Relaxed structures: Fm-3m Cu(110) on R-3m KHoS2(10-14)

11 cells of Cu(110) on 3 of KHoS2(10-14), with [3-3-2] along [20-2-1]; the film is strained by +2.9% and +1.4% in the plane and −1.1% along its normal. The learned potential PET-MAD placed the film on the substrate, for up to three pairs of terminations. DFT then relaxed up to 6 Å on each side of the interface, with the rest of the substrate held and the rest of the film rigid, and the same atoms of each slab alone.

The interface (Cu110Ho21K21S42), relaxed in r2SCAN+rVV10:
194
Lattice="0 8.6145 0 -11.9987 0 0 0 0 44.8" pbc="T T F"
K -11.993 6.004 6.893
K -7.993 6.004 6.893
K -3.994 6.004 6.893
S -9.996 8.479 6.889
S -5.997 8.479 6.889
S -1.997 8.479 6.889
S -9.997 3.525 7.242
S -5.998 3.525 7.242
S -1.998 3.525 7.242
Ho -7.999 1.606 7.276
Ho -3.999 1.606 7.276
Ho 0 1.606 7.276
S -7.998 1.724 9.923
S -3.999 1.724 9.923
S 0.001 1.724 9.923
Ho -9.999 3.644 9.993
Ho -6 3.644 9.993
Ho -2 3.644 9.993
K -9.997 7.886 9.995
K -5.997 7.886 9.995
K -1.998 7.886 9.995
S -7.999 5.494 10.171
S -4 5.494 10.171
S 0 5.494 10.171
S -9.999 3.63 12.772
S -5.999 3.63 12.772
S -2 3.63 12.772
K -7.999 1.187 12.956
K -4 1.187 12.956
K 0 1.187 12.956
Ho -7.999 5.494 12.956
Ho -4 5.494 12.956
Ho 0 5.494 12.956
S -9.999 7.358 13.14
S -5.999 7.358 13.14
S -2 7.358 13.14
S -7.999 5.487 15.696
S -4 5.487 15.696
S 0 5.487 15.696
K -9.999 3.044 15.88
K -5.999 3.044 15.88
K -2 3.044 15.88
Ho -9.999 7.351 15.88
Ho -5.999 7.351 15.88
Ho -2 7.351 15.88
S -7.999 0.601 16.064
S -4 0.601 16.064
S 0 0.601 16.064
S -9.999 7.344 18.62
S -5.999 7.344 18.62
S -2 7.344 18.62
Ho -7.999 0.593 18.804
Ho -4 0.593 18.804
Ho 0 0.593 18.804
K -7.999 4.901 18.804
K -4 4.901 18.804
K 0 4.901 18.804
S -9.999 2.458 18.988
S -5.999 2.458 18.988
S -2 2.458 18.988
S -8.007 0.572 21.515
S -3.997 0.575 21.524
S -0.013 0.585 21.516
Ho -10.004 2.451 21.736
Ho -2.007 2.454 21.745
K -10.015 6.72 21.696
K -2.013 6.716 21.674
Ho -6.001 2.442 21.752
K -6.01 6.72 21.759
S -0.015 4.285 21.933
S -8.003 4.287 21.963
S -4.017 4.283 21.96
K -0.044 8.561 24.438
S -10.024 2.391 24.492
S -5.984 2.369 24.513
K -8.044 8.584 24.457
K -4.022 8.564 24.468
S -1.978 2.422 24.605
Ho -8.085 4.269 24.718
Ho -4.026 4.269 24.722
Ho -0.027 4.305 24.685
S -10.081 6.134 24.742
S -2.097 6.135 24.685
S -6.125 6.076 24.96
Cu -5.199 2.201 26.804
Cu -9.578 2.836 26.803
Cu -1.883 3.61 26.872
Cu -6.109 4.637 26.92
Cu -10.407 5.375 26.882
Cu -2.771 6.105 26.863
Cu -7.16 6.889 26.945
Cu -0.788 1.397 26.999
Cu -11.562 7.595 27.115
Cu -8.383 0.634 27.168
Cu -3.977 8.446 27.198
Cu -7.305 2.638 28.033
Cu -11.649 3.385 28.001
Cu -3.984 4.132 28.004
Cu -8.326 4.868 28.03
Cu -6.183 0.241 28.13
Cu -10.605 0.976 28.135
Cu -2.977 1.788 28.133
Cu -0.672 5.618 28.062
Cu -1.764 8.042 28.133
Cu -4.991 6.482 28.158
Cu -9.357 7.26 28.155
Cu -5.117 2.19 29.298
Cu -9.475 2.943 29.277
Cu -1.82 3.73 29.317
Cu -6.158 4.524 29.337
Cu -10.507 5.296 29.315
Cu -2.858 6.076 29.318
Cu -0.741 1.408 29.384
Cu -7.232 6.852 29.358
Cu -11.614 7.614 29.441
Cu -8.358 0.627 29.471
Cu -3.985 8.435 29.493
Cu -6.175 0.214 30.62
Cu -10.552 0.995 30.614
Cu -2.912 1.794 30.606
Cu -7.266 2.579 30.571
Cu -11.623 3.351 30.562
Cu -3.987 4.129 30.568
Cu -8.351 4.9 30.568
Cu -0.714 5.672 30.581
Cu -5.072 6.463 30.613
Cu -9.43 7.252 30.621
Cu -1.798 8.04 30.623
Cu -0.722 1.392 31.83
Cu -5.088 2.178 31.801
Cu -9.444 2.955 31.79
Cu -1.806 3.737 31.805
Cu -6.173 4.514 31.813
Cu -10.534 5.294 31.805
Cu -2.893 6.077 31.81
Cu -7.259 6.86 31.825
Cu -8.354 0.604 31.86
Cu -11.623 7.644 31.851
Cu -3.988 8.433 31.869
Cu -6.171 0.209 33.074
Cu -10.534 0.993 33.074
Cu -2.899 1.776 33.074
Cu -7.262 2.559 33.074
Cu -11.625 3.342 33.074
Cu -3.99 4.125 33.074
Cu -8.353 4.908 33.074
Cu -0.718 5.691 33.074
Cu -5.081 6.475 33.074
Cu -9.444 7.258 33.074
Cu -1.808 8.041 33.074
Cu -8.353 0.601 34.298
Cu -0.718 1.384 34.298
Cu -5.081 2.167 34.298
Cu -9.444 2.95 34.298
Cu -1.809 3.733 34.298
Cu -6.172 4.516 34.298
Cu -10.535 5.3 34.298
Cu -2.899 6.083 34.298
Cu -7.263 6.866 34.298
Cu -11.626 7.649 34.298
Cu -3.99 8.432 34.298
Cu -6.172 0.209 35.514
Cu -10.535 0.992 35.514
Cu -2.899 1.776 35.514
Cu -7.263 2.559 35.514
Cu -11.626 3.342 35.514
Cu -3.99 4.125 35.514
Cu -8.353 4.908 35.514
Cu -0.718 5.691 35.514
Cu -5.081 6.474 35.514
Cu -9.444 7.258 35.514
Cu -1.809 8.041 35.514
Cu -8.355 0.598 36.81
Cu -0.72 1.381 36.81
Cu -5.083 2.164 36.81
Cu -9.446 2.947 36.81
Cu -1.81 3.73 36.81
Cu -6.174 4.513 36.81
Cu -10.537 5.297 36.81
Cu -2.901 6.08 36.81
Cu -7.264 6.863 36.81
Cu -11.628 7.646 36.81
Cu -3.992 8.429 36.81
Cu -6.175 0.206 37.909
Cu -10.538 0.989 37.909
Cu -2.902 1.772 37.909
Cu -7.265 2.555 37.909
Cu -11.629 3.338 37.909
Cu -3.993 4.121 37.909
Cu -8.356 4.904 37.909
Cu -0.721 5.688 37.909
Cu -5.084 6.471 37.909
Cu -9.447 7.254 37.909
Cu -1.811 8.037 37.909

The strained slab of Fm-3m Cu(110) alone (Cu110), relaxed in r2SCAN+rVV10:
110
Lattice="0 8.6145 0 -11.9987 0 0 0 0 24" pbc="T T F"
Cu -8.36 0.597 6.549
Cu -0.724 1.38 6.549
Cu -5.087 2.163 6.549
Cu -9.45 2.946 6.549
Cu -1.815 3.729 6.549
Cu -6.178 4.513 6.549
Cu -10.541 5.296 6.549
Cu -2.906 6.079 6.549
Cu -7.269 6.862 6.549
Cu -11.632 7.645 6.549
Cu -3.997 8.428 6.549
Cu -6.177 0.205 7.646
Cu -10.54 0.988 7.646
Cu -2.905 1.771 7.646
Cu -7.268 2.555 7.646
Cu -11.631 3.338 7.646
Cu -3.996 4.121 7.646
Cu -8.359 4.904 7.646
Cu -0.723 5.687 7.646
Cu -5.086 6.47 7.646
Cu -9.45 7.253 7.646
Cu -1.814 8.036 7.646
Cu -8.357 0.597 8.942
Cu -0.722 1.38 8.942
Cu -5.085 2.163 8.942
Cu -9.448 2.946 8.942
Cu -1.813 3.729 8.942
Cu -6.176 4.513 8.942
Cu -10.539 5.296 8.942
Cu -2.904 6.079 8.942
Cu -7.267 6.862 8.942
Cu -11.63 7.645 8.942
Cu -3.994 8.428 8.942
Cu -6.175 0.205 10.153
Cu -10.539 0.989 10.153
Cu -2.903 1.772 10.153
Cu -7.266 2.555 10.153
Cu -11.63 3.338 10.153
Cu -3.994 4.121 10.153
Cu -8.357 4.904 10.153
Cu -0.722 5.687 10.153
Cu -5.085 6.471 10.153
Cu -9.448 7.254 10.153
Cu -1.812 8.037 10.153
Cu -8.357 0.597 11.384
Cu -0.721 1.38 11.384
Cu -5.085 2.163 11.384
Cu -9.448 2.946 11.384
Cu -1.812 3.73 11.384
Cu -6.175 4.513 11.384
Cu -10.538 5.296 11.384
Cu -2.903 6.079 11.384
Cu -7.266 6.862 11.384
Cu -11.629 7.645 11.384
Cu -3.994 8.428 11.384
Cu -6.175 0.206 12.617
Cu -10.538 0.989 12.617
Cu -2.903 1.772 12.617
Cu -7.266 2.555 12.617
Cu -11.629 3.338 12.617
Cu -3.993 4.121 12.617
Cu -8.357 4.905 12.617
Cu -0.721 5.688 12.617
Cu -5.084 6.471 12.617
Cu -9.447 7.254 12.617
Cu -1.812 8.037 12.617
Cu -8.357 0.597 13.841
Cu -0.721 1.38 13.841
Cu -5.085 2.163 13.841
Cu -9.448 2.947 13.841
Cu -1.812 3.73 13.841
Cu -6.175 4.513 13.841
Cu -10.539 5.296 13.841
Cu -2.903 6.079 13.841
Cu -7.266 6.862 13.841
Cu -11.629 7.645 13.841
Cu -3.994 8.428 13.841
Cu -6.175 0.206 15.057
Cu -10.539 0.989 15.057
Cu -2.903 1.772 15.057
Cu -7.266 2.555 15.057
Cu -11.629 3.338 15.057
Cu -3.994 4.121 15.057
Cu -8.357 4.904 15.057
Cu -0.722 5.688 15.057
Cu -5.085 6.471 15.057
Cu -9.448 7.254 15.057
Cu -1.812 8.037 15.057
Cu -8.359 0.594 16.353
Cu -0.723 1.377 16.353
Cu -5.087 2.16 16.353
Cu -9.45 2.943 16.353
Cu -1.814 3.727 16.353
Cu -6.177 4.51 16.353
Cu -10.54 5.293 16.353
Cu -2.905 6.076 16.353
Cu -7.268 6.859 16.353
Cu -11.631 7.642 16.353
Cu -3.996 8.425 16.353
Cu -6.178 0.202 17.451
Cu -10.541 0.985 17.451
Cu -2.906 1.768 17.451
Cu -7.269 2.551 17.451
Cu -11.632 3.334 17.451
Cu -3.997 4.118 17.451
Cu -8.36 4.901 17.451
Cu -0.724 5.684 17.451
Cu -5.087 6.467 17.451
Cu -9.45 7.25 17.451
Cu -1.815 8.033 17.451
